Relaxed structures: I4/m Nb5Se4(110) on Im-3m W(110)

3 cells of Nb5Se4(110) on 10 of W(110), with [1-11] along [3-31]; the film is strained by +2.3% and −4.7% in the plane and +0.9% along its normal. The learned potential PET-MAD placed the film on the substrate, for up to three pairs of terminations. DFT then relaxed up to 6 Å on each side of the interface, with the rest of the substrate held and the rest of the film rigid, and the same atoms of each slab alone.

The interface (30 Nb, 24 Se and 60 W atoms), relaxed in r2SCAN+rVV10:
114
Lattice="-4.5594 5.1584 0 -9.1188 -5.1584 0 0 0 38.4" pbc="T T F"
W -8.206 -3.866 6.595
W -11.854 -1.287 6.595
W -9.118 -1.287 6.595
W -6.382 -1.287 6.595
W -3.647 -1.287 6.595
W -10.03 1.292 6.595
W -7.294 1.292 6.595
W -4.559 1.292 6.595
W -1.823 1.292 6.595
W -5.47 3.871 6.595
W -9.118 -5.157 8.746
W -10.03 -2.578 8.746
W -7.294 -2.578 8.746
W -4.558 -2.578 8.746
W -10.941 0.001 8.746
W -8.206 0.001 8.746
W -5.47 0.001 8.746
W -2.734 0.001 8.746
W -6.382 2.58 8.746
W -3.646 2.58 8.746
W -8.207 -3.869 10.974
W -11.854 -1.29 10.974
W -9.119 -1.29 10.974
W -6.383 -1.29 10.974
W -3.647 -1.29 10.974
W -10.031 1.29 10.974
W -7.295 1.29 10.974
W -4.559 1.29 10.974
W -1.824 1.29 10.974
W -5.471 3.869 10.974
W -9.12 -5.152 13.214
W -10.033 -2.578 13.216
W -7.296 -2.583 13.207
W -10.943 -0.005 13.212
W -8.205 -0.006 13.207
W -5.467 0.002 13.197
W -2.733 0.007 13.209
W -9.118 2.576 13.194
W -6.379 2.579 13.2
W -3.645 2.586 13.217
W -6.37 -1.298 15.432
W -3.633 -1.275 15.406
W -10.034 1.281 15.431
W -7.292 1.274 15.408
W -5.468 3.873 15.445
W -8.197 -3.868 15.465
W -11.87 -1.29 15.479
W -9.106 -1.291 15.46
W -4.56 1.295 15.45
W -1.827 1.311 15.47
W -10.071 -2.561 17.633
W -8.177 -0.005 17.616
W -5.467 0.017 17.59
W -2.761 -0.016 17.631
W -6.381 2.54 17.581
W -9.07 2.589 17.563
W -7.263 -2.593 17.69
W -10.896 -0.002 17.678
W -4.574 5.144 17.675
W -3.687 2.619 17.759
Se -4.17 -0.938 19.857
Se -1.088 1.101 19.872
Nb -9.513 1.581 20
Nb -6.055 3.637 19.997
Nb -12.317 0.021 20.1
Se -7.276 -2.382 20.181
Se -6.952 1.059 20.655
Se -3.798 2.65 20.698
Se -9.94 -0.782 20.911
Nb -5.912 -1.071 21.949
Nb -9.011 -2.907 22.034
Nb -2.834 0.596 21.954
Nb -10.994 1.242 22.447
Nb -7.955 2.982 22.352
Nb -4.905 4.667 22.408
Nb -5.442 1.914 22.799
Nb -11.543 -1.573 22.879
Nb -8.405 0.254 22.856
Se -7.493 -1.898 23.992
Se -4.441 -0.193 23.974
Se -1.455 1.496 24.033
Nb -8.147 -4.42 24.684
Nb -5.107 -2.701 24.684
Nb -2.068 -0.981 24.684
Se -10.233 -0.171 24.814
Se -7.193 1.548 24.814
Se -4.154 3.268 24.814
Se -8.677 -3.423 27.047
Se -5.638 -1.703 27.047
Se -2.598 0.016 27.047
Nb -10.765 0.823 27.18
Nb -7.726 2.543 27.18
Nb -4.686 4.262 27.18
Se -11.399 -1.664 27.843
Se -8.36 0.055 27.843
Se -5.32 1.774 27.843
Nb -7.419 -2.072 29.002
Nb -4.379 -0.352 29.002
Nb -1.34 1.367 29.002
Nb -12.473 0.306 29.424
Nb -9.434 2.025 29.424
Nb -6.394 3.745 29.424
Nb -9.935 -0.753 29.91
Nb -6.895 0.966 29.91
Nb -3.856 2.686 29.91
Se -9.006 -2.861 31.101
Se -5.966 -1.141 31.101
Se -2.926 0.578 31.101
Nb -6.575 -3.665 31.459
Nb -3.536 -1.946 31.459
Nb -0.496 -0.226 31.459
Se -11.726 -1.07 31.914
Se -8.687 0.65 31.914
Se -5.647 2.369 31.914

The strained slab of I4/m Nb5Se4(110) alone (30 Nb and 24 Se atoms), relaxed in r2SCAN+rVV10:
54
Lattice="-4.5594 5.1584 0 -9.1188 -5.1584 0 0 0 25.6" pbc="T T F"
Se -7.143 -2.594 6.781
Se -4.104 -0.875 6.781
Se -1.064 0.845 6.781
Nb -12.305 0.014 7.242
Nb -9.265 1.733 7.242
Nb -6.225 3.453 7.242
Se -9.875 -0.79 7.592
Se -6.835 0.93 7.592
Se -3.796 2.649 7.592
Nb -8.949 -2.879 8.804
Nb -5.91 -1.16 8.804
Nb -2.87 0.559 8.804
Nb -10.984 1.261 9.284
Nb -7.944 2.981 9.284
Nb -4.905 4.7 9.284
Nb -11.487 -1.492 9.702
Nb -8.447 0.227 9.702
Nb -5.408 1.947 9.702
Se -7.5 -1.908 10.838
Se -4.46 -0.188 10.838
Se -1.421 1.531 10.838
Nb -8.136 -4.409 11.551
Nb -5.097 -2.689 11.551
Nb -2.057 -0.97 11.551
Se -10.222 -0.159 11.68
Se -7.183 1.56 11.68
Se -4.143 3.28 11.68
Se -8.667 -3.411 13.914
Se -5.627 -1.692 13.914
Se -2.588 0.028 13.914
Nb -10.755 0.835 14.046
Nb -7.715 2.555 14.046
Nb -4.676 4.274 14.046
Se -11.389 -1.653 14.71
Se -8.349 0.067 14.71
Se -5.309 1.786 14.71
Nb -7.409 -2.06 15.868
Nb -4.369 -0.341 15.868
Nb -1.329 1.379 15.868
Nb -12.463 0.317 16.29
Nb -9.423 2.037 16.29
Nb -6.384 3.756 16.29
Nb -9.924 -0.741 16.777
Nb -6.885 0.978 16.777
Nb -3.845 2.698 16.777
Se -8.995 -2.849 17.967
Se -5.956 -1.129 17.967
Se -2.916 0.59 17.967
Nb -6.565 -3.654 18.325
Nb -3.525 -1.934 18.325
Nb -0.486 -0.215 18.325
Se -11.716 -1.058 18.78
Se -8.676 0.661 18.78
Se -5.636 2.381 18.78
